Relaxed crystal structures

GdMg2Au (Cmcm), relaxed in r2SCAN:
{"group": "Cmcm", "cell": {"a": 4.435, "b": 10.353, "c": 8.039}, "sites": [["Gd", "4c", 0, 0.0577, 0.25], ["Mg", "8f", 0, 0.3508, 0.056], ["Au", "4c", 0, 0.7674, 0.25]]}

GdMg2Ru (Cmcm), relaxed in r2SCAN:
{"group": "Cmcm", "cell": {"a": 4.134, "b": 9.864, "c": 8.448}, "sites": [["Gd", "4c", 0, 0.0596, 0.25], ["Mg", "8f", 0, 0.3437, 0.0579], ["Ru", "4c", 0, 0.7607, 0.25]]}

GdMg2Ir (Cmcm), relaxed in r2SCAN:
{"group": "Cmcm", "cell": {"a": 4.135, "b": 9.995, "c": 8.376}, "sites": [["Gd", "4c", 0, 0.0606, 0.25], ["Mg", "8f", 0, 0.3428, 0.0577], ["Ir", "4c", 0, 0.7622, 0.25]]}

GdMg2Rh (Cmcm), relaxed in r2SCAN:
{"group": "Cmcm", "cell": {"a": 4.094, "b": 10.085, "c": 8.383}, "sites": [["Gd", "4c", 0, 0.0629, 0.25], ["Mg", "8f", 0, 0.3464, 0.0565], ["Rh", "4c", 0, 0.7651, 0.25]]}

CeMg2Rh (Cmcm), relaxed in r2SCAN:
{"group": "Cmcm", "cell": {"a": 3.948, "b": 10.294, "c": 8.788}, "sites": [["Ce", "4c", 0, 0.0691, 0.25], ["Mg", "8f", 0, 0.3487, 0.0555], ["Rh", "4c", 0, 0.7602, 0.25]]}

CeMg2Rh (Cmcm), no spin, relaxed in r2SCAN:
{"group": "Cmcm", "cell": {"a": 3.862, "b": 10.199, "c": 8.878}, "sites": [["Ce", "4c", 0, 0.0712, 0.25], ["Mg", "8f", 0, 0.3517, 0.0549], ["Rh", "4c", 0, 0.7555, 0.25]]}

GdMg2Co (Cmcm), relaxed in r2SCAN:
{"group": "Cmcm", "cell": {"a": 3.857, "b": 10.257, "c": 8.658}, "sites": [["Gd", "4c", 0, 0.0641, 0.25], ["Mg", "8f", 0, 0.3497, 0.0524], ["Co", "4c", 0, 0.7705, 0.25]]}
